Relaxed surfaces of MgMoO4 (P2/c)

Miller indices refer to the conventional cell with roughly a = 4.7 Å, b = 5.7 Å, c = 4.9 Å, beta = 90.1°. A slab's termination, or an adsorbate's site, needn't be the most stable one. Unless it was free, the lattice is the bulk crystal's, which may come from another functional.

A (010) slab (4 Mg, 4 Mo and 16 O atoms), relaxed in r2SCAN+rVV10:
24
Lattice="4.6742 0 0 0.0063 4.8725 0 0 0 24.5654" pbc="T T F"
O 1.222 2.773 7.262
O 3.461 4.536 7.262
Mg 0.002 1.218 7.841
Mo 2.342 3.654 8.299
O 1.302 0.24 8.857
O 3.376 2.196 8.857
O 1.309 2.693 10.03
O 3.374 4.615 10.03
Mo 2.339 1.218 10.538
Mg 0.005 3.654 11.262
O 1.146 0.462 11.613
O 3.532 1.974 11.613
O 1.149 2.899 12.953
O 3.535 4.41 12.953
Mg 0.002 1.218 13.303
Mo 2.342 3.654 14.027
O 1.306 0.257 14.535
O 3.371 2.179 14.535
O 1.305 2.677 15.708
O 3.379 4.632 15.708
Mo 2.339 1.218 16.266
Mg 0.005 3.654 16.724
O 1.219 0.337 17.303
O 3.458 2.1 17.303

A (11-1) slab (8 Mg, 8 Mo and 32 O atoms), relaxed in r2SCAN+rVV10:
48
Lattice="6.7564 0 0 -3.2381 6.6023 0 0 0 27.163" pbc="T T F"
O 0.137 4.013 7.794
O 4.479 3.29 8.196
O 2.758 1.258 8.495
O 5.621 0.854 8.955
O -2.167 5.764 9.011
Mg 0.867 1.151 9.093
Mo -0.723 4.608 9.144
Mo 4.165 1.942 9.266
Mg 2.64 5.404 9.539
O 0.632 5.505 9.932
O 2.821 3.473 10.158
O -1.017 3.308 10.375
O 1.116 1.536 11.019
O 3.84 1.483 11.125
O 2.897 6.119 11.45
Mo 2.532 2.929 11.933
Mg 0.872 6.234 11.903
O -1.136 5.704 12.015
O 1.161 4.034 12.205
Mo 0.763 0.229 12.323
Mg -0.851 3.594 12.372
O 3.883 3.688 12.806
O -0.646 1.718 13.092
O 2.116 1.605 13.237
O 1.122 6.436 13.926
O -2.873 6.324 14.071
O -0.645 4.353 14.357
Mo 5.713 1.21 14.84
Mg 4.089 4.447 14.791
O 2.077 4.008 14.958
O 4.374 2.337 15.148
Mo 0.707 5.112 15.23
Mg 2.367 1.808 15.261
O 0.341 1.922 15.713
O -0.602 6.558 16.038
O 2.122 6.505 16.144
O 4.255 4.733 16.788
O 0.417 4.568 17.005
O 2.606 2.536 17.231
Mg 0.598 2.637 17.624
Mo -0.927 6.099 17.897
Mo 3.961 3.433 18.019
Mg 5.61 0.288 18.07
O 0.855 0.585 18.208
O 5.405 2.277 18.152
O 3.718 0.181 18.668
O -1.241 4.751 18.967
O 3.101 4.028 19.369

A (111) slab (8 Mg, 8 Mo and 32 O atoms), relaxed in r2SCAN+rVV10:
48
Lattice="6.7477 0 0 3.2336 6.6045 0 0 0 26.411" pbc="T T F"
O 4.207 4.094 7.151
O 4.196 0.525 7.986
O 6.334 2.308 8.145
O 0.829 0.02 8.493
Mo 5.803 0.727 8.705
Mo 3.975 4.483 8.765
O 8.918 5.116 8.77
Mg 7.339 3.95 8.956
Mg 2.518 1.006 9.052
O 5.709 4.859 9.404
O 3.619 2.858 9.524
O 7.887 2.477 10.216
O 5.481 0.882 10.442
O 2.828 0.468 10.951
O 3.916 5.267 11.098
Mg 4.081 2.165 11.442
O 7.523 4.887 11.497
Mo 5.646 5.451 11.602
O 5.684 3.365 11.818
Mo 7.519 2.799 11.923
Mg 9.05 6.158 11.963
O 2.548 3.036 12.457
O 7.193 1.189 12.599
O 4.517 0.893 13.071
O 5.464 5.711 13.34
O 2.789 5.416 13.812
O 7.434 3.568 13.954
Mg 0.932 0.447 14.448
Mo 2.463 3.806 14.488
O 4.297 3.239 14.593
Mo 4.336 1.154 14.809
O 2.458 1.718 14.914
Mg 5.901 4.439 14.969
O 6.065 1.337 15.313
O 7.153 6.137 15.46
O 4.501 5.722 15.969
O 2.095 4.127 16.195
O 6.362 3.746 16.887
O 4.272 1.746 17.007
Mg 7.463 5.599 17.359
Mg 2.642 2.655 17.455
O 1.063 1.488 17.641
Mo 6.007 2.122 17.646
Mo 4.178 5.878 17.706
O 9.152 6.585 17.918
O 3.647 4.297 18.266
O 5.785 6.08 18.425
O 5.774 2.511 19.26

A (010) slab (6 Mg, 6 Mo and 24 O atoms), relaxed in r2SCAN+rVV10 with the first 16 atoms held:
36
Lattice="4.6742 0 0 0.0063 4.8725 0 0 0 30.2423" pbc="T T F"
O 1.139 0.473 11.599
O 3.539 1.964 11.599
O 1.142 2.909 12.967
O 3.542 4.4 12.967
Mg 0.002 1.218 13.284
Mo 2.342 3.654 14.044
O 1.321 0.291 14.517
O 3.356 2.146 14.517
O 1.324 2.727 15.725
O 3.359 4.582 15.725
Mo 2.339 1.218 16.198
Mg 0.005 3.654 16.958
O 1.139 0.473 17.275
O 3.539 1.964 17.275
O 1.142 2.909 18.644
O 3.542 4.4 18.644
O 1.221 2.774 7.255
O 3.463 4.535 7.255
Mg 0.002 1.218 7.829
Mo 2.342 3.654 8.293
O 1.302 0.244 8.846
O 3.375 2.192 8.846
O 1.313 2.7 10.024
O 3.371 4.609 10.024
Mo 2.339 1.218 10.525
Mg 0.005 3.654 11.261
Mg 0.002 1.218 18.981
Mo 2.342 3.654 19.717
O 1.31 0.264 20.218
O 3.368 2.173 20.218
O 1.306 2.68 21.396
O 3.378 4.629 21.396
Mo 2.339 1.218 21.95
Mg 0.005 3.654 22.414
O 1.218 0.337 22.987
O 3.459 2.099 22.987
